Relaxed point defects in ZnAlPSe (R3m)

Each is one defect in a periodic cell, named by the atoms that it adds and removes. Nearby atoms may have rearranged, and its site needn't be the most stable one. Unless it was free, the lattice is the bulk crystal's, which may come from another functional.

One Se vacancy (Al12P12Se11Zn12, charge +2), relaxed in r2SCAN+rVV10:
47
Lattice="-7.8244 2.2587 -6.4269 -1.9561 -7.9055 -6.4269 -9.7805 1.1294 6.4269" pbc="T T T"
P -9.771 -5.642 -10.459
Al -9.811 -3.37 -9.805
Se -3.883 -6.747 -7.386
Se -9.785 -3.379 -7.376
Se -5.856 -3.383 -7.375
Se -13.719 -3.349 -7.4
Se -7.781 0.003 -7.386
Zn -11.755 -4.505 -6.464
Zn -7.817 -4.508 -6.466
Zn -3.93 -4.508 -6.394
Zn -5.86 -1.152 -6.398
Zn -13.655 -1.107 -6.404
Zn -9.777 -1.124 -6.44
Zn -15.287 -4.733 -6.27
Zn -8.182 2.045 -6.252
P -11.777 -4.5 -4.109
P -7.811 -4.51 -4.115
P -3.931 -4.516 -4.087
P -13.684 -1.125 -4.095
P -9.774 -1.108 -4.116
P -5.876 -1.146 -4.09
P -11.714 2.252 -4.115
P -15.659 -4.514 -4.048
P -17.607 -1.141 -4.048
Al -9.79 -5.652 -3.88
Al -13.696 -5.683 -3.383
Al -5.867 -5.674 -3.416
Al -3.924 -2.265 -3.379
Al -15.619 -2.242 -3.377
Al -11.71 -2.231 -3.419
Al -7.846 -2.245 -3.416
Al -13.655 1.137 -3.422
Al -5.868 1.093 -3.38
Al -9.781 1.127 -3.348
Se -11.76 -2.285 -0.984
Se -7.805 -2.303 -0.973
Se -3.896 -2.246 -0.955
Se -13.725 1.128 -0.988
Se -5.859 1.129 -0.952
Se -9.793 1.117 -0.924
Zn -11.768 -0.014 -0.015
Zn -7.811 -0.025 -0.041
Zn -3.908 0.006 -0.012
Zn -9.79 -2.961 0.157
P -11.757 -0.014 2.312
P -7.828 -0.044 2.314
Al -9.81 -1.115 3.043

One Se vacancy (Al12P12Se11Zn12, charge -2), loosely relaxed in r2SCAN+rVV10:
47
Lattice="-7.8244 2.2587 -6.4269 -1.9561 -7.9055 -6.4269 -9.7805 1.1294 6.4269" pbc="T T T"
P -9.776 -5.619 -10.534
Al -9.744 -3.384 -9.756
Se -3.931 -6.745 -7.436
Se -5.912 -3.399 -7.404
Se -13.688 -3.482 -7.332
Se -9.778 -3.315 -7.312
Se -7.76 0.301 -7.326
Zn -16.24 -4.234 -7.093
Zn -13.722 -1.203 -6.456
Zn -7.857 -4.572 -6.409
Zn -9.673 -0.995 -6.415
Zn -11.672 -4.535 -6.262
P -15.723 -4.48 -4.391
P -7.791 -4.565 -4.076
P -3.882 -4.525 -4.102
P -13.671 -1.204 -4.116
P -9.752 -1.136 -4.075
P -5.879 -1.142 -4.114
P -11.723 2.238 -4.096
P -17.614 -1.085 -4.048
P -11.587 -4.624 -3.905
Al -13.741 -5.573 -3.47
Al -5.849 1.159 -3.454
Al -15.681 -2.3 -3.443
Al -11.706 -2.314 -3.353
Al -3.901 -2.251 -3.407
Al -13.678 1.052 -3.386
Al -9.746 1.136 -3.379
Al -5.816 -5.658 -3.34
Al -7.807 -2.311 -3.344
Al -9.521 -5.86 -2.988
Se -3.915 -2.274 -0.957
Se -13.699 1.149 -0.97
Se -5.884 1.072 -0.988
Se -7.978 -2.48 -0.913
Se -11.74 -2.221 -0.928
Se -9.751 1.142 -0.927
Zn -15.69 0.033 -0.054
Zn -11.334 -6.051 -0.003
Zn -13.715 -3.37 -0.024
Zn -7.861 -0.166 -0.038
Zn -11.761 0.028 -0.001
Zn -3.889 0.01 -0.006
Zn -10.137 -3.921 0.054
P -7.784 -0.058 2.292
P -11.73 0.026 2.332
Al -9.752 -1.095 3.097

One Se vacancy (Al12P12Se11Zn12, charge -1, atomic moments summing to 0.5 μB), relaxed in r2SCAN+rVV10:
47
Lattice="-7.8244 2.2587 -6.4269 -1.9561 -7.9055 -6.4269 -9.7805 1.1294 6.4269" pbc="T T T"
P -9.748 -5.61 -10.592
Al -9.767 -3.389 -9.775
Se -3.843 -6.761 -7.421
Se -5.921 -3.408 -7.382
Se -7.758 0.236 -7.353
Se -13.764 -3.457 -7.326
Se -9.794 -3.33 -7.331
Zn -16.208 -4.246 -6.836
Zn -7.882 -4.571 -6.391
Zn -13.713 -1.177 -6.433
Zn -9.694 -1.019 -6.422
Zn -11.72 -4.532 -6.319
P -15.709 -4.489 -4.316
P -3.904 -4.525 -4.099
P -13.683 -1.182 -4.093
P -17.62 -1.125 -4.083
P -9.758 -1.13 -4.086
P -5.886 -1.141 -4.101
P -11.723 2.25 -4.096
P -11.632 -4.59 -3.962
P -7.824 -4.559 -4.044
Al -13.727 -5.601 -3.455
Al -15.678 -2.295 -3.412
Al -11.713 -2.29 -3.358
Al -3.908 -2.254 -3.406
Al -13.677 1.077 -3.378
Al -9.737 1.148 -3.424
Al -5.853 1.15 -3.43
Al -5.84 -5.654 -3.338
Al -7.82 -2.292 -3.337
Al -9.646 -5.79 -3.084
Se -3.915 -2.268 -0.956
Se -5.857 1.079 -0.971
Se -13.712 1.18 -0.96
Se -9.743 1.151 -0.962
Se -7.956 -2.435 -0.897
Se -11.721 -2.261 -0.929
Zn -11.256 -6.239 -0.089
Zn -9.999 -3.876 0.002
Zn -13.717 -3.378 -0.02
Zn -7.847 -0.106 -0.023
Zn -15.676 0.014 -0.032
Zn -11.746 0.027 -0.022
Zn -3.844 0.007 -0.003
P -11.736 0.014 2.312
P -7.798 -0.04 2.319
Al -9.768 -1.115 3.061

One Se vacancy (Al12P12Se11Zn12, charge -3, atomic moments summing to 0.4 μB), loosely relaxed in r2SCAN+rVV10:
47
Lattice="-7.8244 2.2587 -6.4269 -1.9561 -7.9055 -6.4269 -9.7805 1.1294 6.4269" pbc="T T T"
P -9.759 -5.631 -10.452
Al -9.737 -3.377 -9.764
Se -13.828 -3.486 -7.35
Se -5.859 -3.373 -7.393
Se -3.795 -6.806 -7.345
Se -9.797 -3.332 -7.322
Se -7.792 0.227 -7.326
Zn -16.621 -4.237 -7.214
Zn -7.824 -4.554 -6.477
Zn -13.741 -1.22 -6.462
Zn -9.696 -1.031 -6.422
Zn -11.785 -4.489 -6.331
P -15.646 -4.508 -4.256
P -7.772 -4.53 -4.164
P -3.885 -4.526 -4.093
P -13.67 -1.181 -4.12
P -17.59 -1.101 -4.054
P -9.757 -1.126 -4.075
P -5.865 -1.129 -4.11
P -11.717 2.245 -4.084
P -11.619 -4.586 -3.987
Al -13.709 -5.579 -3.372
Al -15.651 -2.313 -3.418
Al -11.713 -2.3 -3.358
Al -7.8 -2.301 -3.371
Al -3.893 -2.25 -3.401
Al -13.692 1.078 -3.382
Al -9.747 1.142 -3.351
Al -5.803 1.164 -3.416
Al -5.843 -5.642 -3.342
Al -9.57 -5.76 -3.13
Se -3.929 -2.274 -0.953
Se -5.846 1.056 -0.96
Se -13.706 1.207 -0.969
Se -7.972 -2.463 -0.944
Se -11.724 -2.219 -0.926
Se -9.767 1.138 -0.911
Zn -10.115 -3.947 0.02
Zn -13.682 -3.405 -0.019
Zn -7.852 -0.17 -0.049
Zn -11.793 0.037 0.005
Zn -3.83 0.012 0.004
Zn -15.668 0.059 -0.048
Zn -11.127 -6.186 0.13
P -7.795 -0.043 2.265
P -11.719 0.024 2.352
Al -9.741 -1.116 3.092

One P vacancy (Al12P11Se12Zn12, charge +3), relaxed in r2SCAN+rVV10:
47
Lattice="-7.8244 2.2587 -6.4269 -1.9561 -7.9055 -6.4269 -9.7805 1.1294 6.4269" pbc="T T T"
Al -9.769 -2.819 -9.609
Se -3.986 -6.733 -7.377
Se -13.715 -3.377 -7.359
Se -9.775 -3.446 -7.354
Se -5.833 -3.363 -7.357
Se -7.824 -0.083 -7.378
Zn -15.644 -4.565 -6.451
Zn -11.809 -4.498 -6.416
Zn -7.745 -4.472 -6.405
Zn -13.697 -1.138 -6.404
Zn -9.843 -1.137 -6.444
P -15.619 -4.469 -4.131
P -11.722 -4.538 -4.106
P -7.799 -4.5 -4.098
P -3.946 -4.521 -4.129
P -9.777 -1.192 -4.129
P -5.892 -1.151 -4.128
P -17.552 -1.125 -4.132
P -13.685 -1.123 -4.093
P -11.791 2.295 -4.128
Al -13.673 -5.638 -3.413
Al -9.745 -5.622 -3.414
Al -11.761 -2.299 -3.4
Al -3.922 -2.261 -3.412
Al -13.742 1.131 -3.4
Al -5.881 -5.634 -3.332
Al -7.822 -2.273 -3.33
Al -15.611 -2.233 -3.335
Al -10.284 0.84 -3.204
Al -5.37 0.86 -3.182
Se -9.736 -5.624 -0.957
Se -3.935 -2.273 -0.978
Se -11.717 -2.231 -0.971
Se -13.653 1.129 -0.971
Se -7.822 -2.283 -0.929
Se -9.739 1.15 -0.945
Se -5.912 1.164 -0.927
Zn -9.816 -3.365 -0.027
Zn -13.637 -3.337 -0.024
Zn -7.836 -0.071 0.014
Zn -3.949 -0.052 -0.015
Zn -15.575 0.03 -0.022
Zn -11.724 0.002 0.022
P -11.745 -0.004 2.339
P -7.837 0.029 2.323
Al -9.764 -1.114 3.013
Zn -9.8 1.118 5.721

One P vacancy (Al12P11Se12Zn12, charge -3), loosely relaxed in r2SCAN+rVV10:
47
Lattice="-7.8244 2.2587 -6.4269 -1.9561 -7.9055 -6.4269 -9.7805 1.1294 6.4269" pbc="T T T"
Zn -9.492 -5.49 -12.145
Al -10.049 -3.833 -10.091
Se -9.795 -3.358 -7.467
Se -3.806 -6.82 -7.352
Se -13.686 -3.395 -7.403
Se -5.899 -3.403 -7.439
Se -7.809 0.112 -7.353
Zn -7.899 -4.559 -6.499
Zn -3.959 -4.557 -6.466
Zn -5.922 -1.148 -6.464
Zn -15.667 -4.498 -6.427
Zn -11.678 -4.487 -6.41
Zn -9.712 -1.132 -6.403
P -7.864 -4.539 -4.157
P -15.814 -4.578 -4.099
P -11.783 -4.468 -4.08
P -3.961 -4.489 -4.136
P -17.744 -1.24 -4.094
P -5.871 -1.183 -4.135
P -13.711 -1.137 -4.115
P -9.721 -0.962 -4.067
P -11.56 2.231 -4.068
Al -6.39 1.121 -3.662
Al -5.884 -5.657 -3.45
Al -15.724 -2.3 -3.454
Al -9.816 -5.666 -3.423
Al -7.844 -2.265 -3.45
Al -3.926 -2.265 -3.394
Al -11.674 -2.176 -3.411
Al -13.588 1.147 -3.411
Al -13.785 -5.615 -3.343
Al -9.151 1.491 -3.304
Se -9.763 -5.633 -1.02
Se -7.822 -2.253 -0.976
Se -11.739 -2.243 -0.962
Se -3.893 -2.243 -0.952
Se -13.678 1.119 -0.964
Se -5.853 1.103 -1.039
Se -9.766 1.137 -0.862
Zn -9.772 -3.411 0.006
Zn -5.857 -3.386 -0.029
Zn -11.728 0.006 0.042
Zn -7.769 0.029 0.017
Zn -3.882 0.068 0.023
P -7.803 -0.063 2.347
P -11.737 0.002 2.364
Al -9.801 -1.22 3.082

One P vacancy (Al12P11Se12Zn12, charge +1), relaxed in r2SCAN+rVV10:
47
Lattice="-7.8244 2.2587 -6.4269 -1.9561 -7.9055 -6.4269 -9.7805 1.1294 6.4269" pbc="T T T"
Al -9.796 -3.154 -9.796
Se -9.795 -3.451 -7.431
Se -13.704 -3.393 -7.389
Se -5.88 -3.392 -7.372
Se -3.849 -6.818 -7.309
Se -7.837 0.081 -7.307
Zn -15.678 -4.508 -6.458
Zn -9.774 -1.153 -6.499
Zn -11.774 -4.562 -6.429
Zn -7.826 -4.521 -6.404
Zn -7.937 2.201 -5.815
P -3.953 -4.506 -4.15
P -9.76 -1.125 -4.169
P -11.724 2.279 -4.17
P -15.618 -4.5 -4.111
P -11.73 -4.505 -4.099
P -7.865 -4.538 -4.073
P -5.877 -1.173 -4.147
P -17.578 -1.111 -4.111
P -13.694 -1.125 -4.12
Al -9.698 1.18 -3.598
Al -5.89 -5.65 -3.393
Al -7.841 -2.272 -3.393
Al -15.635 -2.248 -3.366
Al -11.729 -2.234 -3.407
Al -3.887 -2.247 -3.425
Al -5.663 0.994 -3.366
Al -13.67 1.129 -3.405
Al -13.652 -5.66 -3.339
Al -9.82 -5.671 -3.306
Se -9.725 1.162 -1.107
Se -7.835 -2.268 -0.962
Se -3.915 -2.258 -0.999
Se -11.718 -2.245 -0.976
Se -13.675 1.133 -0.973
Se -5.929 1.147 -1.006
Se -9.914 -5.728 -0.817
Zn -13.683 -3.396 -0.061
Zn -15.66 0.014 -0.057
Zn -11.69 0.025 -0.063
Zn -3.926 0.021 -0.072
Zn -9.786 -3.424 -0.032
Zn -5.871 -3.39 -0.024
Zn -7.881 -0.014 -0.007
P -11.713 0.017 2.287
P -7.816 -0.002 2.325
Al -9.777 -1.085 3.088

One P vacancy (Al12P11Se12Zn12, charge -1), loosely relaxed in r2SCAN+rVV10:
47
Lattice="-7.8244 2.2587 -6.4269 -1.9561 -7.9055 -6.4269 -9.7805 1.1294 6.4269" pbc="T T T"
Zn -9.82 -5.031 -12.148
Al -9.809 -3.372 -10.189
Se -9.786 -3.492 -7.632
Se -3.898 -6.748 -7.38
Se -13.716 -3.417 -7.394
Se -5.943 -3.332 -7.413
Se -7.849 0.239 -7.228
Zn -7.881 -4.556 -6.481
Zn -11.715 -4.53 -6.485
Zn -4.002 -4.475 -6.485
Zn -9.7 -1.225 -6.543
Zn -5.938 -1.068 -6.452
Zn -15.715 -4.502 -6.402
Zn -13.676 -1.155 -6.447
P -3.982 -4.444 -4.156
P -9.736 -1.249 -4.187
P -7.843 -4.622 -4.135
P -15.917 -4.548 -4.071
P -11.81 -4.536 -4.138
P -13.698 -1.158 -4.111
P -5.879 -1.193 -4.121
P -17.595 -1.002 -4.102
P -11.45 2.157 -4.071
Al -9.834 -5.66 -3.362
Al -5.836 -5.719 -3.428
Al -13.839 -5.622 -3.398
Al -7.795 -2.37 -3.44
Al -15.716 -2.262 -3.42
Al -11.726 -2.28 -3.424
Al -3.906 -2.231 -3.399
Al -9.257 0.984 -3.427
Al -6.329 1.012 -3.374
Al -13.532 1.111 -3.382
Se -11.748 -2.256 -0.983
Se -3.877 -2.297 -0.969
Se -7.783 -2.248 -0.99
Se -9.712 1.086 -0.971
Se -9.843 -5.612 -0.907
Se -13.666 1.129 -0.948
Se -5.843 1.064 -0.935
Zn -9.74 -3.321 -0.012
Zn -11.711 -0.006 -0.001
Zn -3.84 -0.036 0.03
Zn -7.794 -0.005 0.075
P -11.712 0.018 2.336
P -7.733 -0.024 2.399
Al -9.742 -1.044 3.176

One P vacancy (Al12P11Se12Zn12, charge -2, atomic moments summing to 0.4 μB), relaxed in r2SCAN+rVV10:
47
Lattice="-7.8244 2.2587 -6.4269 -1.9561 -7.9055 -6.4269 -9.7805 1.1294 6.4269" pbc="T T T"
Zn -9.719 -5.625 -10.818
Al -9.861 -3.355 -10.005
Se -9.788 -3.387 -7.493
Se -13.681 -3.386 -7.431
Se -5.885 -3.395 -7.442
Se -3.764 -6.87 -7.33
Se -7.83 0.17 -7.331
Zn -15.685 -4.482 -6.478
Zn -11.711 -4.507 -6.459
Zn -7.859 -4.539 -6.498
Zn -9.704 -1.124 -6.514
P -3.971 -4.449 -4.181
P -9.797 -1.161 -4.163
P -5.832 -1.216 -4.176
P -11.788 2.267 -4.169
P -15.587 -4.545 -4.141
P -11.721 -4.534 -4.121
P -7.843 -4.525 -4.149
P -17.606 -1.075 -4.132
P -13.71 -1.138 -4.139
Al -5.861 1.047 -3.586
Al -9.812 1.128 -3.512
Al -5.865 -5.632 -3.448
Al -15.688 -2.284 -3.446
Al -11.743 -2.273 -3.428
Al -7.811 -2.257 -3.446
Al -3.897 -2.254 -3.434
Al -13.717 1.133 -3.429
Al -13.668 -5.648 -3.319
Al -9.765 -5.636 -3.314
Se -5.872 1.124 -1.072
Se -11.741 -2.252 -0.993
Se -7.819 -2.249 -1.001
Se -3.898 -2.249 -0.996
Se -13.689 1.124 -0.994
Se -9.754 1.149 -1.04
Se -9.866 -5.693 -0.899
Zn -13.727 -3.469 -0.091
Zn -15.729 0.014 -0.084
Zn -3.873 0.068 -0.092
Zn -9.773 -3.434 -0.043
Zn -5.854 -3.382 -0.049
Zn -11.719 0.013 -0.033
Zn -7.803 0.02 -0.036
P -11.715 0.013 2.303
P -7.837 0.024 2.303
Al -9.773 -1.113 3.107

One P vacancy (Al12P11Se12Zn12, charge -4, atomic moments summing to 0.4 μB), relaxed in r2SCAN+rVV10:
47
Lattice="-7.8244 2.2587 -6.4269 -1.9561 -7.9055 -6.4269 -9.7805 1.1294 6.4269" pbc="T T T"
Zn -9.665 -5.576 -12.108
Al -9.892 -3.968 -10.058
Se -3.845 -6.819 -7.383
Se -13.681 -3.4 -7.397
Se -9.779 -3.367 -7.432
Se -5.877 -3.388 -7.413
Se -7.831 0.087 -7.384
Zn -7.88 -4.55 -6.464
Zn -3.948 -4.578 -6.425
Zn -15.681 -4.489 -6.418
Zn -11.672 -4.526 -6.426
Zn -9.723 -1.146 -6.398
Zn -5.942 -1.122 -6.426
P -15.766 -4.555 -4.095
P -3.873 -4.552 -4.1
P -11.763 -4.495 -4.09
P -7.824 -4.516 -4.123
P -17.695 -1.213 -4.096
P -13.698 -1.131 -4.114
P -5.881 -1.078 -4.101
P -9.748 -1.003 -4.066
P -11.611 2.225 -4.067
Al -6.428 1.324 -3.635
Al -9.177 1.478 -3.483
Al -5.839 -5.661 -3.449
Al -13.771 -5.623 -3.37
Al -9.784 -5.646 -3.399
Al -15.694 -2.285 -3.444
Al -3.965 -2.288 -3.43
Al -11.678 -2.206 -3.414
Al -7.824 -2.226 -3.448
Al -13.618 1.156 -3.414
Se -9.803 -5.661 -0.998
Se -11.74 -2.258 -0.963
Se -7.825 -2.245 -0.969
Se -3.894 -2.246 -0.963
Se -13.69 1.124 -0.962
Se -5.852 1.12 -1.009
Se -9.779 1.128 -0.934
Zn -9.771 -3.431 0.007
Zn -5.853 -3.383 -0.032
Zn -11.714 0.009 0.026
Zn -7.797 0.056 0.002
Zn -3.903 0.063 0.028
P -11.752 -0.01 2.348
P -7.819 -0.031 2.339
Al -9.798 -1.21 3.057

One Zn vacancy (Al12P12Se12Zn11, charge -2), relaxed in r2SCAN+rVV10:
47
Lattice="-7.8244 2.2587 -6.4269 -1.9561 -7.9055 -6.4269 -9.7805 1.1294 6.4269" pbc="T T T"
P -9.784 -5.647 -10.615
Al -9.773 -3.462 -9.838
Se -3.78 -6.862 -7.356
Se -13.686 -3.406 -7.375
Se -9.777 -3.364 -7.38
Se -5.853 -3.379 -7.376
Se -7.832 0.155 -7.357
Zn -3.92 -4.627 -6.464
Zn -15.728 -4.477 -6.453
Zn -9.698 -1.073 -6.46
Zn -5.967 -1.082 -6.461
Zn -11.715 -4.523 -6.404
Zn -7.826 -4.515 -6.442
Zn -13.688 -1.138 -6.436
P -15.654 -4.521 -4.108
P -11.738 -4.524 -4.08
P -7.821 -4.516 -4.106
P -3.907 -4.526 -4.11
P -17.609 -1.134 -4.107
P -13.694 -1.131 -4.1
P -9.777 -1.117 -4.108
P -5.871 -1.121 -4.108
P -11.723 2.255 -4.108
Al -5.857 -5.647 -3.394
Al -15.66 -2.267 -3.389
Al -11.723 -2.258 -3.39
Al -3.911 -2.259 -3.402
Al -7.818 -2.25 -3.395
Al -13.683 1.139 -3.387
Al -9.71 1.169 -3.402
Al -5.929 1.173 -3.413
Al -13.713 -5.641 -3.312
Al -9.764 -5.639 -3.313
Se -11.736 -2.263 -0.955
Se -3.915 -2.256 -0.959
Se -13.693 1.127 -0.952
Se -5.849 1.124 -0.955
Se -9.872 -5.7 -0.935
Se -7.827 -2.256 -0.948
Se -9.774 1.124 -0.941
Zn -9.784 -3.478 -0.025
Zn -11.745 -0.01 0.011
Zn -7.807 0.004 0.024
Zn -3.826 0.053 -0.033
P -11.732 0.001 2.333
P -7.829 -0.001 2.348
Al -9.785 -1.152 3.115

One Zn vacancy (Al12P12Se12Zn11, charge -1, atomic moments summing to 0.5 μB), loosely relaxed in r2SCAN+rVV10:
47
Lattice="-7.8244 2.2587 -6.4269 -1.9561 -7.9055 -6.4269 -9.7805 1.1294 6.4269" pbc="T T T"
P -9.778 -5.645 -10.365
Al -9.774 -3.32 -9.852
Se -13.685 -3.402 -7.378
Se -9.776 -3.399 -7.406
Se -5.862 -3.386 -7.379
Se -3.76 -6.873 -7.318
Se -7.83 0.176 -7.317
Zn -3.919 -4.614 -6.486
Zn -15.715 -4.479 -6.462
Zn -9.703 -1.093 -6.498
Zn -5.951 -1.091 -6.484
Zn -11.728 -4.525 -6.407
Zn -7.822 -4.517 -6.427
P -15.61 -4.514 -4.113
P -11.729 -4.53 -4.08
P -7.835 -4.525 -4.091
P -3.933 -4.505 -4.135
P -9.786 -1.157 -4.143
P -5.87 -1.153 -4.133
P -17.584 -1.099 -4.114
P -13.694 -1.131 -4.107
P -11.764 2.268 -4.142
Al -5.865 -5.645 -3.389
Al -15.653 -2.26 -3.383
Al -11.739 -2.268 -3.389
Al -7.822 -2.259 -3.389
Al -3.899 -2.25 -3.41
Al -13.702 1.132 -3.39
Al -9.833 1.099 -3.437
Al -5.807 1.102 -3.427
Al -13.683 -5.651 -3.295
Al -9.776 -5.643 -3.282
Se -11.732 -2.252 -0.957
Se -7.826 -2.257 -0.952
Se -3.913 -2.259 -0.974
Se -13.684 1.13 -0.958
Se -9.756 1.137 -0.98
Se -5.876 1.136 -0.979
Se -9.897 -5.715 -0.88
Zn -3.842 0.049 -0.07
Zn -9.783 -3.465 -0.035
Zn -5.862 -3.394 -0.014
Zn -11.736 0.001 -0.001
Zn -7.819 -0.006 0.02
P -11.717 0.009 2.329
P -7.833 0.014 2.348
Al -9.777 -1.121 3.134

One Al vacancy (Al11P12Se12Zn12, charge -3), loosely relaxed in r2SCAN+rVV10:
47
Lattice="-7.8244 2.2587 -6.4269 -1.9561 -7.9055 -6.4269 -9.7805 1.1294 6.4269" pbc="T T T"
P -9.802 -5.659 -10.514
Al -9.767 -3.394 -9.801
Se -3.897 -6.791 -7.385
Se -13.692 -3.406 -7.395
Se -9.782 -3.415 -7.375
Se -5.852 -3.38 -7.392
Se -7.829 0.015 -7.387
Zn -19.438 -4.452 -6.427
Zn -15.763 -4.439 -6.437
Zn -13.726 -1.161 -6.429
Zn -9.768 -1.148 -6.429
Zn -11.78 -4.523 -6.304
Zn -7.797 -4.508 -6.319
P -15.653 -4.522 -4.094
P -3.893 -4.521 -4.103
P -9.781 -1.159 -4.101
P -17.605 -1.135 -4.098
P -13.678 -1.124 -4.098
P -5.857 -1.113 -4.107
P -11.757 2.265 -4.103
P -11.624 -4.621 -4.028
P -7.888 -4.558 -4.046
Al -11.75 -2.382 -3.452
Al -13.801 1.175 -3.451
Al -13.625 -5.593 -3.441
Al -5.922 -5.585 -3.435
Al -15.633 -2.254 -3.41
Al -7.791 -2.341 -3.435
Al -3.892 -2.25 -3.411
Al -9.815 1.104 -3.39
Al -5.868 1.14 -3.373
Se -9.782 -5.654 -1.096
Se -11.712 -2.269 -0.971
Se -7.832 -2.268 -0.969
Se -3.915 -2.265 -0.965
Se -9.773 1.127 -0.957
Se -13.682 1.156 -0.972
Se -5.892 1.131 -0.947
Zn -9.778 -3.534 -0.014
Zn -13.665 -3.396 -0.014
Zn -15.635 0.029 -0.02
Zn -11.747 -0.008 -0.014
Zn -3.917 0.014 -0.005
Zn -7.848 -0.062 0.123
P -11.727 0.003 2.322
P -7.855 0.141 2.397
Al -9.698 -1.103 2.985

One Al vacancy (Al11P12Se12Zn12, charge -2, atomic moments summing to 0.5 μB), loosely relaxed in r2SCAN+rVV10:
47
Lattice="-7.8244 2.2587 -6.4269 -1.9561 -7.9055 -6.4269 -9.7805 1.1294 6.4269" pbc="T T T"
P -9.781 -5.651 -10.529
Al -9.784 -3.387 -9.813
Se -3.882 -6.786 -7.387
Se -13.706 -3.418 -7.361
Se -9.811 -3.385 -7.388
Se -5.877 -3.399 -7.375
Se -7.819 0.027 -7.385
Zn -7.855 -4.544 -6.452
Zn -15.78 -4.47 -6.419
Zn -13.723 -1.158 -6.424
Zn -9.763 -1.122 -6.433
Zn -11.769 -4.525 -6.315
P -15.63 -4.545 -4.086
P -7.763 -4.488 -4.148
P -3.934 -4.523 -4.108
P -5.884 -1.15 -4.114
P -17.618 -1.105 -4.086
P -13.709 -1.143 -4.092
P -9.815 -1.13 -4.104
P -11.754 2.224 -4.108
P -11.593 -4.578 -4.039
Al -5.889 -5.688 -3.365
Al -13.591 -5.603 -3.428
Al -11.771 -2.352 -3.433
Al -15.669 -2.273 -3.403
Al -7.867 -2.263 -3.366
Al -3.902 -2.254 -3.404
Al -13.79 1.14 -3.433
Al -9.787 1.124 -3.385
Al -5.865 1.12 -3.388
Se -9.758 -5.638 -1.1
Se -11.725 -2.258 -0.962
Se -3.919 -2.269 -0.964
Se -13.682 1.135 -0.963
Se -9.767 1.13 -0.956
Se -5.875 1.091 -0.964
Se -7.85 -2.27 -0.935
Zn -11.603 -6.702 -0.015
Zn -9.805 -3.531 0.008
Zn -13.673 -3.397 -0.019
Zn -15.643 0.015 -0.027
Zn -11.736 -0.003 -0.005
Zn -3.89 0.005 -0.01
Zn -7.839 -0.041 0.109
P -11.722 0.003 2.331
P -7.802 0.15 2.385
Al -9.687 -1.069 3.001

One interstitial Se atom (Al12P12Se13Zn12, charge -2), relaxed in r2SCAN+rVV10:
49
Lattice="-7.8244 2.2587 -6.4269 -1.9561 -7.9055 -6.4269 -9.7805 1.1294 6.4269" pbc="T T T"
P -9.737 -5.604 -10.584
Al -9.787 -3.347 -9.793
Se -3.867 -6.869 -7.436
Se -13.746 -3.408 -7.364
Se -9.828 -3.397 -7.352
Se -5.873 -3.429 -7.302
Zn -15.689 -4.59 -6.452
Zn -3.954 -4.662 -6.426
Zn -11.772 -4.533 -6.443
Zn -7.869 -4.475 -6.402
Zn -10.338 -1.162 -6.357
Zn -14.202 -1.265 -6.226
P -15.645 -4.519 -4.116
P -11.729 -4.516 -4.124
P -7.819 -4.5 -4.089
P -3.925 -4.517 -4.101
P -17.606 -1.107 -4.07
P -9.802 -1.114 -4.12
P -11.732 2.281 -4.132
P -13.782 -1.167 -3.97
P -5.761 -1.168 -3.98
Al -13.675 -5.721 -3.501
Al -9.74 1.176 -3.505
Al -9.767 -5.645 -3.413
Al -5.861 -5.635 -3.378
Al -11.754 -2.268 -3.398
Al -7.808 -2.236 -3.413
Al -5.852 1.128 -3.418
Al -13.715 1.152 -3.443
Al -15.711 -2.285 -3.298
Al -3.728 -2.242 -3.329
Se -1.922 -2.211 -1.848
Se -13.469 1.121 -1.051
Se -9.593 1.201 -1.106
Se -9.73 -5.567 -0.985
Se -11.826 -2.305 -0.989
Se -8.057 -2.198 -0.984
Se -5.802 1.203 -0.987
Se -16.812 1.212 -0.924
Se -4.599 -2.316 -0.688
Zn -11.493 0.03 -0.313
Zn -17.493 3.31 -0.052
Zn -9.915 -3.379 0.049
Zn -3.918 -0.089 -0.035
Zn -7.717 0.036 -0.04
Zn -15.235 -0.095 0.167
P -11.647 0.073 1.921
P -7.833 0.019 2.264
Al -9.825 -1.076 3.115

One interstitial Se atom (Al12P12Se13Zn12, charge -1, atomic moments summing to 0.6 μB), relaxed in r2SCAN+rVV10:
49
Lattice="-7.8244 2.2587 -6.4269 -1.9561 -7.9055 -6.4269 -9.7805 1.1294 6.4269" pbc="T T T"
P -9.756 -5.633 -10.576
Al -9.784 -3.377 -9.795
Se -3.902 -6.811 -7.416
Se -9.847 -3.488 -7.358
Se -13.733 -3.435 -7.379
Se -5.894 -3.426 -7.346
Zn -15.693 -4.554 -6.456
Zn -11.799 -4.597 -6.432
Zn -3.961 -4.593 -6.39
Zn -7.858 -4.511 -6.409
Zn -14.121 -1.278 -6.305
Zn -10.303 -1.322 -6.29
P -15.651 -4.509 -4.129
P -11.741 -4.512 -4.116
P -7.815 -4.513 -4.1
P -3.908 -4.503 -4.065
P -17.616 -1.108 -4.085
P -9.8 -1.144 -4.073
P -11.738 2.278 -4.136
P -13.761 -1.152 -4.032
P -5.763 -1.18 -4
Al -13.688 -5.674 -3.462
Al -13.717 1.154 -3.454
Al -9.767 1.154 -3.49
Al -9.773 -5.639 -3.423
Al -5.857 -5.637 -3.385
Al -11.765 -2.269 -3.378
Al -7.795 -2.257 -3.405
Al -5.852 1.117 -3.438
Al -15.699 -2.269 -3.349
Al -3.712 -2.257 -3.23
Se -1.712 -2.27 -1.64
Se -9.682 1.138 -1.08
Se -16.739 1.405 -1.068
Se -9.721 -5.518 -0.993
Se -11.833 -2.291 -0.967
Se -7.996 -2.207 -0.979
Se -13.565 1.131 -1.035
Se -5.804 1.18 -1.011
Se -4.465 -2.327 -0.78
Zn -11.613 0.025 -0.22
Zn -7.731 0.049 -0.088
Zn -11.654 -6.71 -0.038
Zn -9.889 -3.334 0.035
Zn -3.919 -0.069 -0.033
Zn -15.383 -0.134 0.142
P -11.705 0.075 2.04
P -7.814 0.036 2.209
Al -9.797 -1.069 2.992
